Relaxed structures: BaCu4P2

In BaCu4P2, every Ba atom was replaced by Ca or Sr. Each began in the structure of BaCu4P2, and the atoms and the lattice relaxed within its symmetry.

BaCu4P2 (R-3m), relaxed in optB88-vdW (VASP):
{"group": "R-3m", "cell": {"a": 4.112, "c": 24.385}, "sites": [["Ba", "3a", 0, 0, 0], ["Cu", "6c", 0, 0, 0.1454], ["Cu", "6c", 0, 0, 0.4377], ["P", "6c", 0, 0, 0.2421]]}

BaCu4P2 (R-3m), relaxed in TM (VASP):
{"group": "R-3m", "cell": {"a": 4.035, "c": 23.989}, "sites": [["Ba", "3a", 0, 0, 0], ["Cu", "6c", 0, 0, 0.1437], ["Cu", "6c", 0, 0, 0.4403], ["P", "6c", 0, 0, 0.2408]]}

CaCu4P2 (R-3m), relaxed in optB88-vdW (SIESTA):
{"group": "R-3m", "cell": {"a": 4.066, "c": 22.311}, "sites": [["Ca", "3a", 0, 0, 0], ["Cu", "6c", 0, 0, 0.146], ["Cu", "6c", 0, 0, 0.433], ["P", "6c", 0, 0, 0.2525]]}

SrCu4P2 (R-3m), relaxed in optB88-vdW (VASP):
{"group": "R-3m", "cell": {"a": 4.083, "c": 23.304}, "sites": [["Cu", "6c", 0, 0, 0.1454], ["Cu", "6c", 0, 0, 0.434], ["P", "6c", 0, 0, 0.2467], ["Sr", "3a", 0, 0, 0]]}

SrCu4P2 (R-3m), relaxed in TM (VASP):
{"group": "R-3m", "cell": {"a": 4.017, "c": 22.89}, "sites": [["Cu", "6c", 0, 0, 0.1441], ["Cu", "6c", 0, 0, 0.4385], ["P", "6c", 0, 0, 0.2456], ["Sr", "3a", 0, 0, 0]]}

SrCu4P2 (R-3m), held on the lattice of BaCu4P2, relaxed in r2SCAN (our DFT code):
{"group": "R-3m", "cell": {"a": 4.06, "c": 24.433}, "sites": [["Cu", "6c", 0, 0, 0.146], ["Cu", "6c", 0, 0, 0.4345], ["P", "6c", 0, 0, 0.2431], ["Sr", "3a", 0, 0, 0]]}

SrCu4P2 (R-3m), held on the lattice of BaCu4P2, relaxed in PBEsol (our DFT code):
{"group": "R-3m", "cell": {"a": 4.022, "c": 24.125}, "sites": [["Cu", "6c", 0, 0, 0.1453], ["Cu", "6c", 0, 0, 0.4349], ["P", "6c", 0, 0, 0.2433], ["Sr", "3a", 0, 0, 0]]}

SrCu4P2 (R-3m), held on the lattice of BaCu4P2, relaxed in r2SCAN+SOC (our DFT code):
{"group": "R-3m", "cell": {"a": 4.059, "c": 24.435}, "sites": [["Cu", "6c", 0, 0, 0.146], ["Cu", "6c", 0, 0, 0.4345], ["P", "6c", 0, 0, 0.2432], ["Sr", "3a", 0, 0, 0]]}

SrCu4P2 (R-3m), held on the lattice of BaCu4P2, relaxed in HSE06 (our DFT code):
{"group": "R-3m", "cell": {"a": 4.114, "c": 24.254}, "sites": [["Cu", "6c", 0, 0, 0.1447], ["Cu", "6c", 0, 0, 0.4335], ["P", "6c", 0, 0, 0.2439], ["Sr", "3a", 0, 0, 0]]}

SrCu4P2 (R-3m), held on the lattice of BaCu4P2, relaxed in optB88-vdW (SIESTA):
{"group": "R-3m", "cell": {"a": 4.139, "c": 24.319}, "sites": [["Cu", "6c", 0, 0, 0.1474], ["Cu", "6c", 0, 0, 0.4367], ["P", "6c", 0, 0, 0.2464], ["Sr", "3a", 0, 0, 0]]}
